Relaxed surfaces of Zr3BN (Cmcm)

Miller indices refer to the conventional cell with roughly a = 3.4 Å, b = 10.8 Å, c = 8.4 Å. A slab's termination, or an adsorbate's site, needn't be the most stable one. Unless it was free, the lattice is the bulk crystal's, which may come from another functional.

A (023) slab with H added as an adsorbate (32 B, 1 H, 32 N and 96 Zr atoms), relaxed in r2SCAN with the first 82 atoms held:
161
Lattice="6.7093 0 0 0 36.2392 0 0 0 24.89" pbc="T T F"
N 0 34.291 6.689
N 3.355 34.291 6.689
N 0 9.321 7.248
N 3.355 9.321 7.248
Zr 1.677 4.599 7.272
Zr 5.032 4.599 7.272
Zr 1.677 7.875 7.255
Zr 5.032 7.875 7.255
Zr 0 1.922 7.413
Zr 3.355 1.922 7.413
B 0 12.698 7.384
B 3.355 12.698 7.384
Zr 0 25.942 7.419
Zr 3.355 25.942 7.419
N 1.677 27.379 7.403
N 5.032 27.379 7.403
Zr 1.677 35.201 7.393
Zr 5.032 35.201 7.393
Zr 1.677 10.924 7.547
Zr 5.032 10.924 7.547
Zr 0 22.653 7.45
Zr 3.355 22.653 7.45
B 1.677 30.73 7.549
B 5.032 30.73 7.549
Zr 1.677 14.284 7.627
Zr 5.032 14.284 7.627
Zr 0 17.382 7.639
Zr 3.355 17.382 7.639
Zr 0 29.011 7.648
Zr 3.355 29.011 7.648
Zr 1.677 19.85 7.67
Zr 5.032 19.85 7.67
Zr 0 32.426 7.707
Zr 3.355 32.426 7.707
B 0 6.089 8.187
B 3.355 6.089 8.187
B 1.677 24.133 8.356
B 5.032 24.133 8.356
N 1.677 2.814 8.593
N 5.032 2.814 8.593
N 0 20.964 8.79
N 3.355 20.964 8.79
B 1.677 17.756 9.473
B 5.032 17.756 9.473
Zr 0 9.176 9.582
Zr 3.355 9.176 9.582
B 0 35.711 9.624
B 3.355 35.711 9.624
Zr 0 12.643 9.716
Zr 3.355 12.643 9.716
Zr 1.677 27.305 9.742
Zr 5.032 27.305 9.742
Zr 0 3.865 9.8
Zr 3.355 3.865 9.8
N 1.677 14.218 9.824
N 5.032 14.218 9.824
Zr 1.677 30.749 9.873
Zr 5.032 30.749 9.873
Zr 1.677 6.49 10.009
Zr 5.032 6.49 10.009
Zr 1.677 21.992 9.983
Zr 5.032 21.992 9.983
N 0 32.296 9.997
N 3.355 32.296 9.997
Zr 1.677 1.115 10.092
Zr 5.032 1.115 10.092
Zr 0 15.825 10.074
Zr 3.355 15.825 10.074
Zr 0 24.614 10.175
Zr 3.355 24.614 10.175
Zr 1.677 33.856 10.187
Zr 5.032 33.856 10.187
Zr 0 19.288 10.291
Zr 3.355 19.288 10.291
B 1.677 10.751 10.408
B 5.032 10.751 10.408
B 0 28.863 10.585
B 3.355 28.863 10.585
N 0 7.572 11.115
N 3.355 7.572 11.115
N 1.677 25.706 11.275
N 5.032 25.706 11.275
B 1.677 4.411 11.806
B 5.032 4.411 11.806
B 0 22.516 11.986
B 3.355 22.519 11.981
Zr 1.68 13.997 12.102
Zr 5.029 13.997 12.102
Zr 1.677 8.664 12.214
Zr 5.032 8.664 12.214
Zr 0 35.657 12.203
Zr 3.355 35.657 12.203
Zr 1.68 17.452 12.301
Zr 5.029 17.452 12.301
Zr 0 32.159 12.299
Zr 3.355 32.159 12.3
N 1.677 0.981 12.393
N 5.032 0.981 12.393
Zr 0 11.29 12.414
Zr 3.355 11.292 12.413
Zr 0 26.782 12.38
Zr 3.355 26.781 12.38
Zr 0 2.526 12.519
Zr 3.355 2.526 12.518
Zr 0 5.973 12.647
Zr 3.355 5.973 12.647
N 0 19.052 12.557
N 3.355 19.055 12.558
Zr 1.677 29.41 12.59
Zr 5.032 29.41 12.59
Zr 1.675 20.624 12.676
Zr 5.035 20.624 12.676
Zr 1.677 24.097 12.811
Zr 5.033 24.097 12.811
B 1.677 33.805 12.762
B 5.032 33.805 12.762
B 0 15.519 12.908
B 3.355 15.524 12.939
N 1.684 12.323 13.605
N 5.025 12.323 13.605
N 0 30.455 13.798
N 3.355 30.456 13.799
B 0 9.141 14.041
B 3.355 9.147 14.035
B 1.677 27.167 14.206
B 5.032 27.167 14.206
Zr 1.677 0.849 14.685
Zr 5.032 0.849 14.685
Zr 1.677 4.267 14.74
Zr 5.032 4.267 14.74
Zr 0 13.443 14.694
Zr 3.355 13.418 14.75
Zr 3.355 18.973 14.746
B 0 2.545 14.843
B 3.355 2.545 14.842
Zr 1.63 15.944 14.755
Zr 5.079 15.944 14.755
Zr 0 18.919 14.756
Zr 0 22.338 14.848
Zr 3.355 22.335 14.848
Zr 1.678 10.624 14.94
Zr 5.032 10.624 14.94
N 0 5.897 14.987
N 3.355 5.897 14.987
Zr 1.677 7.333 14.971
Zr 5.032 7.333 14.971
B 1.674 20.551 15.005
B 5.035 20.551 15.005
Zr 1.677 31.343 14.982
Zr 5.032 31.343 14.982
Zr 0 34.311 14.999
Zr 3.355 34.311 14.999
N 1.676 23.938 15.145
N 5.033 23.938 15.145
Zr 0 25.387 15.137
Zr 3.355 25.385 15.137
Zr 0 28.666 15.117
Zr 3.355 28.665 15.116
H 0 16.993 15.732
N 1.677 35.223 15.699
N 5.032 35.223 15.699

A (023) slab with H added as an adsorbate (32 B, 1 H, 32 N and 96 Zr atoms), relaxed in r2SCAN with the first 82 atoms held:
161
Lattice="6.7093 0 0 0 36.2392 0 0 0 24.89" pbc="T T F"
N 0 34.291 6.689
N 3.355 34.291 6.689
N 0 9.321 7.248
N 3.355 9.321 7.248
Zr 1.677 4.599 7.272
Zr 5.032 4.599 7.272
Zr 1.677 7.875 7.255
Zr 5.032 7.875 7.255
Zr 0 1.922 7.413
Zr 3.355 1.922 7.413
B 0 12.698 7.384
B 3.355 12.698 7.384
Zr 0 25.942 7.419
Zr 3.355 25.942 7.419
N 1.677 27.379 7.403
N 5.032 27.379 7.403
Zr 1.677 35.201 7.393
Zr 5.032 35.201 7.393
Zr 1.677 10.924 7.547
Zr 5.032 10.924 7.547
Zr 0 22.653 7.45
Zr 3.355 22.653 7.45
B 1.677 30.73 7.549
B 5.032 30.73 7.549
Zr 1.677 14.284 7.627
Zr 5.032 14.284 7.627
Zr 0 17.382 7.639
Zr 3.355 17.382 7.639
Zr 0 29.011 7.648
Zr 3.355 29.011 7.648
Zr 1.677 19.85 7.67
Zr 5.032 19.85 7.67
Zr 0 32.426 7.707
Zr 3.355 32.426 7.707
B 0 6.089 8.187
B 3.355 6.089 8.187
B 1.677 24.133 8.356
B 5.032 24.133 8.356
N 1.677 2.814 8.593
N 5.032 2.814 8.593
N 0 20.964 8.79
N 3.355 20.964 8.79
B 1.677 17.756 9.473
B 5.032 17.756 9.473
Zr 0 9.176 9.582
Zr 3.355 9.176 9.582
B 0 35.711 9.624
B 3.355 35.711 9.624
Zr 0 12.643 9.716
Zr 3.355 12.643 9.716
Zr 1.677 27.305 9.742
Zr 5.032 27.305 9.742
Zr 0 3.865 9.8
Zr 3.355 3.865 9.8
N 1.677 14.218 9.824
N 5.032 14.218 9.824
Zr 1.677 30.749 9.873
Zr 5.032 30.749 9.873
Zr 1.677 6.49 10.009
Zr 5.032 6.49 10.009
Zr 1.677 21.992 9.983
Zr 5.032 21.992 9.983
N 0 32.296 9.997
N 3.355 32.296 9.997
Zr 1.677 1.115 10.092
Zr 5.032 1.115 10.092
Zr 0 15.825 10.074
Zr 3.355 15.825 10.074
Zr 0 24.614 10.175
Zr 3.355 24.614 10.175
Zr 1.677 33.856 10.187
Zr 5.032 33.856 10.187
Zr 0 19.288 10.291
Zr 3.355 19.288 10.291
B 1.677 10.751 10.408
B 5.032 10.751 10.408
B 0 28.863 10.585
B 3.355 28.863 10.585
N 0 7.572 11.115
N 3.355 7.572 11.115
N 1.677 25.706 11.275
N 5.032 25.706 11.275
B 1.677 4.415 11.803
B 5.032 4.415 11.803
B 0 22.523 11.986
B 3.355 22.526 11.985
Zr 1.677 13.988 12.1
Zr 5.032 13.988 12.1
Zr 1.677 8.662 12.213
Zr 5.032 8.662 12.213
Zr 0 35.658 12.203
Zr 3.355 35.659 12.203
Zr 1.677 17.451 12.318
Zr 5.032 17.451 12.318
Zr 0 32.168 12.309
Zr 3.355 32.169 12.305
N 1.677 0.986 12.391
N 5.032 0.986 12.391
Zr 0 11.284 12.408
Zr 3.355 11.284 12.408
Zr 0 26.785 12.374
Zr 3.355 26.783 12.385
Zr 0 2.528 12.517
Zr 3.355 2.528 12.516
Zr 0 5.974 12.649
Zr 3.355 5.974 12.649
N 0 19.057 12.567
N 3.355 19.057 12.566
Zr 1.682 29.41 12.584
Zr 5.027 29.41 12.584
Zr 1.678 20.629 12.674
Zr 5.032 20.629 12.674
Zr 1.677 24.104 12.811
Zr 5.032 24.104 12.811
B 1.68 33.819 12.754
B 5.029 33.819 12.754
B 0 15.518 12.921
B 3.355 15.518 12.922
N 1.677 12.312 13.599
N 5.032 12.312 13.599
N 0 30.441 13.742
N 3.355 30.481 13.834
B 0 9.142 14.034
B 3.355 9.141 14.034
B 1.675 27.165 14.207
B 5.035 27.165 14.207
Zr 1.679 0.849 14.681
Zr 5.03 0.849 14.681
Zr 1.677 4.267 14.745
Zr 5.032 4.267 14.745
Zr 0 13.425 14.72
Zr 3.355 13.425 14.72
Zr 1.676 15.893 14.747
Zr 5.033 15.893 14.747
B 0 2.547 14.837
B 3.355 2.55 14.838
Zr 0 18.993 14.766
Zr 3.355 18.993 14.765
Zr 3.355 22.349 14.839
Zr 0 22.352 14.839
Zr 1.677 10.621 14.939
Zr 5.032 10.621 14.939
N 0 5.898 14.989
N 3.355 5.898 14.988
Zr 1.677 7.334 14.973
Zr 5.032 7.334 14.973
B 1.678 20.576 15.005
B 5.031 20.576 15.005
Zr 1.641 31.306 15.009
Zr 5.068 31.306 15.009
Zr 0 34.321 14.985
Zr 3.355 34.306 15.004
N 1.676 23.947 15.144
N 5.034 23.947 15.144
Zr 0 25.398 15.14
Zr 3.355 25.391 15.143
Zr 3.355 28.632 15.096
Zr 0 28.688 15.122
N 1.679 35.225 15.698
N 5.03 35.225 15.698
H 0 30.572 16.23

A (023) slab with H added as an adsorbate (32 B, 1 H, 32 N and 96 Zr atoms), relaxed in r2SCAN with the first 82 atoms held:
161
Lattice="6.7093 0 0 0 36.2392 0 0 0 24.89" pbc="T T F"
N 0 34.291 6.689
N 3.355 34.291 6.689
N 0 9.321 7.248
N 3.355 9.321 7.248
Zr 1.677 4.599 7.272
Zr 5.032 4.599 7.272
Zr 1.677 7.875 7.255
Zr 5.032 7.875 7.255
Zr 0 1.922 7.413
Zr 3.355 1.922 7.413
B 0 12.698 7.384
B 3.355 12.698 7.384
Zr 0 25.942 7.419
Zr 3.355 25.942 7.419
N 1.677 27.379 7.403
N 5.032 27.379 7.403
Zr 1.677 35.201 7.393
Zr 5.032 35.201 7.393
Zr 1.677 10.924 7.547
Zr 5.032 10.924 7.547
Zr 0 22.653 7.45
Zr 3.355 22.653 7.45
B 1.677 30.73 7.549
B 5.032 30.73 7.549
Zr 1.677 14.284 7.627
Zr 5.032 14.284 7.627
Zr 0 17.382 7.639
Zr 3.355 17.382 7.639
Zr 0 29.011 7.648
Zr 3.355 29.011 7.648
Zr 1.677 19.85 7.67
Zr 5.032 19.85 7.67
Zr 0 32.426 7.707
Zr 3.355 32.426 7.707
B 0 6.089 8.187
B 3.355 6.089 8.187
B 1.677 24.133 8.356
B 5.032 24.133 8.356
N 1.677 2.814 8.593
N 5.032 2.814 8.593
N 0 20.964 8.79
N 3.355 20.964 8.79
B 1.677 17.756 9.473
B 5.032 17.756 9.473
Zr 0 9.176 9.582
Zr 3.355 9.176 9.582
B 0 35.711 9.624
B 3.355 35.711 9.624
Zr 0 12.643 9.716
Zr 3.355 12.643 9.716
Zr 1.677 27.305 9.742
Zr 5.032 27.305 9.742
Zr 0 3.865 9.8
Zr 3.355 3.865 9.8
N 1.677 14.218 9.824
N 5.032 14.218 9.824
Zr 1.677 30.749 9.873
Zr 5.032 30.749 9.873
Zr 1.677 6.49 10.009
Zr 5.032 6.49 10.009
Zr 1.677 21.992 9.983
Zr 5.032 21.992 9.983
N 0 32.296 9.997
N 3.355 32.296 9.997
Zr 1.677 1.115 10.092
Zr 5.032 1.115 10.092
Zr 0 15.825 10.074
Zr 3.355 15.825 10.074
Zr 0 24.614 10.175
Zr 3.355 24.614 10.175
Zr 1.677 33.856 10.187
Zr 5.032 33.856 10.187
Zr 0 19.288 10.291
Zr 3.355 19.288 10.291
B 1.677 10.751 10.408
B 5.032 10.751 10.408
B 0 28.863 10.585
B 3.355 28.863 10.585
N 0 7.572 11.115
N 3.355 7.572 11.115
N 1.677 25.706 11.275
N 5.032 25.706 11.275
B 1.678 4.414 11.806
B 5.032 4.414 11.806
B 0 22.524 11.983
B 3.355 22.524 11.982
Zr 1.682 14 12.101
Zr 5.028 14 12.101
Zr 1.675 8.663 12.213
Zr 5.034 8.663 12.213
Zr 0 35.658 12.203
Zr 3.355 35.659 12.203
Zr 1.675 17.456 12.317
Zr 5.034 17.456 12.317
Zr 0 32.161 12.3
Zr 3.355 32.161 12.299
N 1.677 0.982 12.392
N 5.032 0.982 12.392
Zr 0 11.271 12.399
Zr 3.355 11.282 12.427
Zr 0 26.785 12.379
Zr 3.355 26.785 12.379
Zr 0 2.526 12.519
Zr 3.355 2.526 12.518
Zr 0 5.972 12.649
N 0 19.055 12.564
N 3.355 19.053 12.564
Zr 1.677 29.413 12.59
Zr 5.032 29.413 12.59
Zr 3.355 5.98 12.651
Zr 1.677 20.63 12.675
Zr 5.032 20.63 12.675
Zr 1.678 24.102 12.809
Zr 5.032 24.102 12.809
B 1.677 33.808 12.761
B 5.032 33.808 12.761
B 0 15.521 12.959
B 3.355 15.509 12.994
N 1.671 12.301 13.611
N 5.039 12.301 13.611
N 0 30.459 13.798
N 3.355 30.459 13.798
B 3.355 9.099 14.026
B 0 9.155 14.022
B 1.677 27.179 14.203
B 5.032 27.179 14.203
Zr 1.677 0.848 14.685
Zr 5.033 0.848 14.685
Zr 1.68 4.265 14.74
Zr 5.03 4.265 14.74
Zr 0 13.411 14.659
Zr 3.355 13.468 14.678
B 0 2.542 14.844
B 3.355 2.542 14.842
Zr 1.657 15.928 14.788
Zr 5.052 15.928 14.788
Zr 0 18.99 14.762
Zr 3.355 18.985 14.76
Zr 0 22.351 14.842
Zr 3.355 22.352 14.842
N 0 5.897 14.983
N 3.355 5.889 14.998
Zr 1.681 7.331 14.977
Zr 5.029 7.331 14.977
Zr 1.676 10.6 14.952
Zr 5.033 10.6 14.952
B 1.681 20.578 15.007
B 5.028 20.578 15.007
Zr 1.678 31.346 14.984
Zr 5.032 31.346 14.984
Zr 0 34.312 14.999
Zr 3.355 34.312 15
N 1.678 23.953 15.143
N 5.032 23.953 15.143
Zr 0 25.397 15.135
Zr 3.355 25.398 15.136
Zr 0 28.673 15.118
Zr 3.355 28.673 15.118
N 1.678 35.221 15.704
N 5.031 35.221 15.704
H 0 11.643 15.828

A (023) slab with N added as an adsorbate (32 B, 33 N and 96 Zr atoms), relaxed in r2SCAN with the first 82 atoms held:
161
Lattice="6.7093 0 0 0 36.2392 0 0 0 24.89" pbc="T T F"
N 0 34.291 6.689
N 3.355 34.291 6.689
N 0 9.321 7.248
N 3.355 9.321 7.248
Zr 1.677 4.599 7.272
Zr 5.032 4.599 7.272
Zr 1.677 7.875 7.255
Zr 5.032 7.875 7.255
Zr 0 1.922 7.413
Zr 3.355 1.922 7.413
B 0 12.698 7.384
B 3.355 12.698 7.384
Zr 0 25.942 7.419
Zr 3.355 25.942 7.419
N 1.677 27.379 7.403
N 5.032 27.379 7.403
Zr 1.677 35.201 7.393
Zr 5.032 35.201 7.393
Zr 1.677 10.924 7.547
Zr 5.032 10.924 7.547
Zr 0 22.653 7.45
Zr 3.355 22.653 7.45
B 1.677 30.73 7.549
B 5.032 30.73 7.549
Zr 1.677 14.284 7.627
Zr 5.032 14.284 7.627
Zr 0 17.382 7.639
Zr 3.355 17.382 7.639
Zr 0 29.011 7.648
Zr 3.355 29.011 7.648
Zr 1.677 19.85 7.67
Zr 5.032 19.85 7.67
Zr 0 32.426 7.707
Zr 3.355 32.426 7.707
B 0 6.089 8.187
B 3.355 6.089 8.187
B 1.677 24.133 8.356
B 5.032 24.133 8.356
N 1.677 2.814 8.593
N 5.032 2.814 8.593
N 0 20.964 8.79
N 3.355 20.964 8.79
B 1.677 17.756 9.473
B 5.032 17.756 9.473
Zr 0 9.176 9.582
Zr 3.355 9.176 9.582
B 0 35.711 9.624
B 3.355 35.711 9.624
Zr 0 12.643 9.716
Zr 3.355 12.643 9.716
Zr 1.677 27.305 9.742
Zr 5.032 27.305 9.742
Zr 0 3.865 9.8
Zr 3.355 3.865 9.8
N 1.677 14.218 9.824
N 5.032 14.218 9.824
Zr 1.677 30.749 9.873
Zr 5.032 30.749 9.873
Zr 1.677 6.49 10.009
Zr 5.032 6.49 10.009
Zr 1.677 21.992 9.983
Zr 5.032 21.992 9.983
N 0 32.296 9.997
N 3.355 32.296 9.997
Zr 1.677 1.115 10.092
Zr 5.032 1.115 10.092
Zr 0 15.825 10.074
Zr 3.355 15.825 10.074
Zr 0 24.614 10.175
Zr 3.355 24.614 10.175
Zr 1.677 33.856 10.187
Zr 5.032 33.856 10.187
Zr 0 19.288 10.291
Zr 3.355 19.288 10.291
B 1.677 10.751 10.408
B 5.032 10.751 10.408
B 0 28.863 10.585
B 3.355 28.863 10.585
N 0 7.572 11.115
N 3.355 7.572 11.115
N 1.677 25.706 11.275
N 5.032 25.706 11.275
B 1.677 4.413 11.805
B 5.032 4.414 11.803
B 3.359 22.538 11.998
B 6.705 22.538 11.998
Zr 1.677 13.988 12.1
Zr 5.032 13.988 12.1
Zr 1.677 8.662 12.213
Zr 5.032 8.661 12.213
Zr 3.356 35.658 12.203
Zr 6.708 35.658 12.203
Zr 1.677 17.449 12.315
Zr 5.032 17.449 12.315
Zr 0.002 32.165 12.3
Zr 3.353 32.165 12.3
N 1.677 0.984 12.392
N 5.032 0.983 12.391
Zr 0 11.284 12.409
Zr 3.355 11.284 12.409
Zr 3.371 26.782 12.359
Zr 6.693 26.782 12.359
Zr 0 2.527 12.518
Zr 3.355 2.527 12.518
Zr 0 5.974 12.649
Zr 3.355 5.974 12.649
N 0.001 19.06 12.569
N 3.354 19.06 12.569
Zr 1.677 29.418 12.583
Zr 5.032 29.41 12.6
Zr 1.677 20.63 12.672
Zr 5.032 20.625 12.673
Zr 1.677 24.13 12.822
Zr 5.032 24.12 12.835
B 1.677 33.812 12.762
B 5.032 33.813 12.755
B 0 15.518 12.922
B 3.355 15.518 12.922
N 1.677 12.312 13.601
N 5.032 12.312 13.601
N 3.368 30.456 13.818
N 6.696 30.456 13.818
B 0 9.141 14.034
B 3.355 9.141 14.034
B 1.677 27.042 14.113
B 5.032 27.131 14.245
Zr 1.677 0.849 14.682
Zr 5.032 0.849 14.683
Zr 1.677 4.267 14.74
Zr 5.032 4.266 14.743
Zr 0 13.425 14.72
Zr 3.355 13.425 14.72
Zr 1.677 15.895 14.746
Zr 5.032 15.895 14.746
B 0 2.546 14.84
B 3.355 2.546 14.84
Zr 0.001 18.993 14.767
Zr 3.353 18.993 14.767
Zr 1.677 10.62 14.939
Zr 5.032 10.62 14.939
Zr 3.362 22.363 14.851
Zr 6.702 22.363 14.851
N 0 5.898 14.989
N 3.355 5.898 14.989
Zr 1.677 7.333 14.973
Zr 5.032 7.333 14.973
B 1.677 20.572 14.999
B 5.032 20.568 14.999
Zr 1.677 31.32 14.975
Zr 5.032 31.317 14.99
Zr 0 34.311 15.001
Zr 3.355 34.311 15.001
N 1.677 23.899 15.138
Zr 0.067 28.596 15.122
Zr 3.287 28.596 15.122
N 5.032 23.912 15.167
Zr 0.051 25.411 15.181
Zr 3.303 25.411 15.181
N 1.677 27.026 15.626
N 1.677 35.222 15.701
N 5.032 35.223 15.701

A (023) slab with N added as an adsorbate (32 B, 33 N and 96 Zr atoms), relaxed in r2SCAN with the first 82 atoms held:
161
Lattice="6.7093 0 0 0 36.2392 0 0 0 24.89" pbc="T T F"
N 0 34.291 6.689
N 3.355 34.291 6.689
N 0 9.321 7.248
N 3.355 9.321 7.248
Zr 1.677 4.599 7.272
Zr 5.032 4.599 7.272
Zr 1.677 7.875 7.255
Zr 5.032 7.875 7.255
Zr 0 1.922 7.413
Zr 3.355 1.922 7.413
B 0 12.698 7.384
B 3.355 12.698 7.384
Zr 0 25.942 7.419
Zr 3.355 25.942 7.419
N 1.677 27.379 7.403
N 5.032 27.379 7.403
Zr 1.677 35.201 7.393
Zr 5.032 35.201 7.393
Zr 1.677 10.924 7.547
Zr 5.032 10.924 7.547
Zr 0 22.653 7.45
Zr 3.355 22.653 7.45
B 1.677 30.73 7.549
B 5.032 30.73 7.549
Zr 1.677 14.284 7.627
Zr 5.032 14.284 7.627
Zr 0 17.382 7.639
Zr 3.355 17.382 7.639
Zr 0 29.011 7.648
Zr 3.355 29.011 7.648
Zr 1.677 19.85 7.67
Zr 5.032 19.85 7.67
Zr 0 32.426 7.707
Zr 3.355 32.426 7.707
B 0 6.089 8.187
B 3.355 6.089 8.187
B 1.677 24.133 8.356
B 5.032 24.133 8.356
N 1.677 2.814 8.593
N 5.032 2.814 8.593
N 0 20.964 8.79
N 3.355 20.964 8.79
B 1.677 17.756 9.473
B 5.032 17.756 9.473
Zr 0 9.176 9.582
Zr 3.355 9.176 9.582
B 0 35.711 9.624
B 3.355 35.711 9.624
Zr 0 12.643 9.716
Zr 3.355 12.643 9.716
Zr 1.677 27.305 9.742
Zr 5.032 27.305 9.742
Zr 0 3.865 9.8
Zr 3.355 3.865 9.8
N 1.677 14.218 9.824
N 5.032 14.218 9.824
Zr 1.677 30.749 9.873
Zr 5.032 30.749 9.873
Zr 1.677 6.49 10.009
Zr 5.032 6.49 10.009
Zr 1.677 21.992 9.983
Zr 5.032 21.992 9.983
N 0 32.296 9.997
N 3.355 32.296 9.997
Zr 1.677 1.115 10.092
Zr 5.032 1.115 10.092
Zr 0 15.825 10.074
Zr 3.355 15.825 10.074
Zr 0 24.614 10.175
Zr 3.355 24.614 10.175
Zr 1.677 33.856 10.187
Zr 5.032 33.856 10.187
Zr 0 19.288 10.291
Zr 3.355 19.288 10.291
B 1.677 10.751 10.408
B 5.032 10.751 10.408
B 0 28.863 10.585
B 3.355 28.863 10.585
N 0 7.572 11.115
N 3.355 7.572 11.115
N 1.677 25.706 11.275
N 5.032 25.706 11.275
B 1.677 4.405 11.803
B 5.032 4.405 11.803
B 0 22.523 11.982
B 3.355 22.526 11.977
Zr 1.667 14.015 12.115
Zr 5.042 14.015 12.115
Zr 1.676 8.654 12.211
Zr 5.034 8.654 12.211
Zr 0 35.654 12.202
Zr 3.355 35.654 12.202
Zr 1.682 17.475 12.293
Zr 5.028 17.475 12.293
Zr 0 32.158 12.298
Zr 3.355 32.158 12.298
N 1.677 0.976 12.391
N 5.032 0.976 12.391
Zr 0 11.289 12.43
Zr 3.355 11.279 12.416
Zr 0 26.785 12.378
Zr 3.355 26.785 12.378
Zr 0 2.52 12.518
Zr 3.355 2.519 12.517
Zr 0 5.968 12.647
Zr 3.355 5.968 12.647
N 0 19.061 12.56
N 3.355 19.07 12.561
Zr 1.677 29.411 12.589
Zr 5.032 29.411 12.589
B 0 15.616 12.749
Zr 1.678 20.635 12.678
Zr 5.031 20.635 12.678
B 3.355 15.561 12.84
Zr 1.677 24.102 12.811
Zr 5.032 24.102 12.811
B 1.677 33.803 12.765
B 5.032 33.803 12.765
N 1.683 12.29 13.613
N 5.026 12.29 13.613
N 0 30.457 13.796
N 3.355 30.457 13.796
B 0 9.095 14.047
B 3.355 9.096 14.03
B 1.677 27.178 14.202
B 5.032 27.178 14.202
Zr 1.677 0.839 14.682
Zr 5.032 0.839 14.682
Zr 1.677 4.253 14.741
Zr 5.032 4.253 14.741
Zr 3.355 13.297 14.714
B 0 2.531 14.84
B 3.355 2.532 14.841
Zr 0 13.347 14.795
Zr 1.697 15.907 14.846
Zr 5.012 15.907 14.846
Zr 0 18.975 14.756
Zr 3.355 18.986 14.765
Zr 0 22.351 14.848
Zr 3.355 22.355 14.851
N 0 5.871 14.989
N 3.355 5.872 14.989
Zr 1.677 7.308 14.968
Zr 5.032 7.308 14.968
Zr 1.682 10.568 14.959
Zr 5.028 10.568 14.959
B 1.673 20.579 15.004
B 5.036 20.579 15.004
Zr 1.677 31.346 14.981
Zr 5.032 31.346 14.981
Zr 0 34.307 14.998
Zr 3.355 34.306 14.997
N 1.677 23.954 15.147
N 5.032 23.954 15.147
Zr 0 25.398 15.137
Zr 3.355 25.399 15.136
Zr 0 28.672 15.117
Zr 3.355 28.672 15.116
N 0 15.216 15.717
N 1.678 35.215 15.702
N 5.032 35.215 15.702

A (130) slab (10 B, 10 N and 30 Zr atoms), relaxed in r2SCAN:
50
Lattice="7.3508 0 0 0 8.3607 0 0 0 25.9128" pbc="T T F"
B 4.794 6.271 7.622
Zr 7.17 6.271 7.593
Zr 2.628 4.819 7.977
Zr 2.628 7.722 7.977
N 0.401 4.194 8.051
N 0.401 8.347 8.051
Zr 5.54 0.506 8.358
Zr 5.54 3.675 8.358
B 3.501 2.09 8.471
Zr 1.014 2.09 8.569
B 2.484 6.271 9.99
Zr 4.939 6.271 10.002
Zr 0.38 4.735 10.321
Zr 0.38 7.806 10.321
N 5.514 0.017 10.518
N 5.514 4.163 10.518
Zr 3.279 0.542 10.695
Zr 3.279 3.639 10.695
B 1.214 2.09 11.009
Zr 6.135 2.09 11.065
B 0.182 6.271 12.41
Zr 2.626 6.271 12.418
Zr 5.419 4.729 12.731
Zr 5.419 7.812 12.731
N 3.219 0 12.956
N 3.219 4.18 12.956
Zr 1.02 0.549 13.182
Zr 1.02 3.632 13.182
Zr 3.813 2.09 13.494
B 6.257 2.09 13.503
Zr 0.304 6.271 14.848
B 5.225 6.271 14.904
Zr 3.16 4.722 15.218
Zr 3.16 7.819 15.218
N 0.925 4.198 15.395
N 0.925 8.343 15.395
Zr 6.059 0.554 15.592
Zr 6.059 3.626 15.592
Zr 1.5 2.09 15.911
B 3.955 2.09 15.923
Zr 5.425 6.271 17.344
B 2.938 6.271 17.442
Zr 0.899 4.686 17.555
Zr 0.899 7.855 17.555
N 6.038 0.014 17.861
Zr 3.81 0.639 17.936
Zr 3.81 3.541 17.936
N 6.038 4.166 17.861
B 1.645 2.09 18.291
Zr 6.62 2.09 18.32

A (132) slab (10 B, 10 N and 30 Zr atoms), relaxed in r2SCAN:
50
Lattice="7.3508 0 0 -2.7579 9.6862 0 0 0 24.6089" pbc="T T F"
Zr 0.699 8.801 7.582
Zr -0.42 5.451 7.683
B 2.93 9.286 7.729
N 2.768 1.132 8.004
Zr 0.491 0.53 8.119
Zr 4.937 1.741 8.233
N 5.028 5.935 8.238
Zr 2.914 6.373 8.507
Zr 2.108 3.168 8.688
B -0.256 3.282 8.711
Zr -1.68 7.506 9.631
B 0.781 7.555 9.595
Zr 4.959 4.358 9.776
N 2.737 4.753 10.114
Zr 2.825 9.02 10.124
N -2.311 9.599 10.208
Zr 2.658 0.486 10.283
Zr 0.537 5.104 10.599
B 4.782 1.86 10.694
Zr -0.133 2.009 10.789
B -1.581 6.257 11.706
Zr 3.339 6.257 11.716
Zr 2.658 3.129 11.814
Zr 0.544 7.758 12.224
N 0.462 3.512 12.304
N 2.758 8.355 12.304
Zr -2.379 8.953 12.385
Zr 5.616 3.895 12.795
B 2.504 0.768 12.903
Zr 4.935 0.768 12.893
Zr 1.056 5.016 13.82
B 3.492 5.165 13.915
Zr 0.386 1.921 14.01
Zr -1.735 6.538 14.326
N 0.476 7.112 14.401
N 5.537 2.272 14.495
Zr 2.691 7.691 14.485
Zr 3.315 2.667 14.833
Zr -0.155 9.205 14.978
B 4.735 9.156 15.014
B 1.179 3.743 15.897
Zr 6.165 3.856 15.921
Zr 5.359 0.652 16.102
N 3.246 1.09 16.371
Zr 3.337 5.284 16.376
Zr 0.432 6.495 16.49
N 5.506 5.892 16.605
Zr 1.343 1.573 16.926
B 2.586 7.424 16.88
Zr 4.817 7.91 17.027
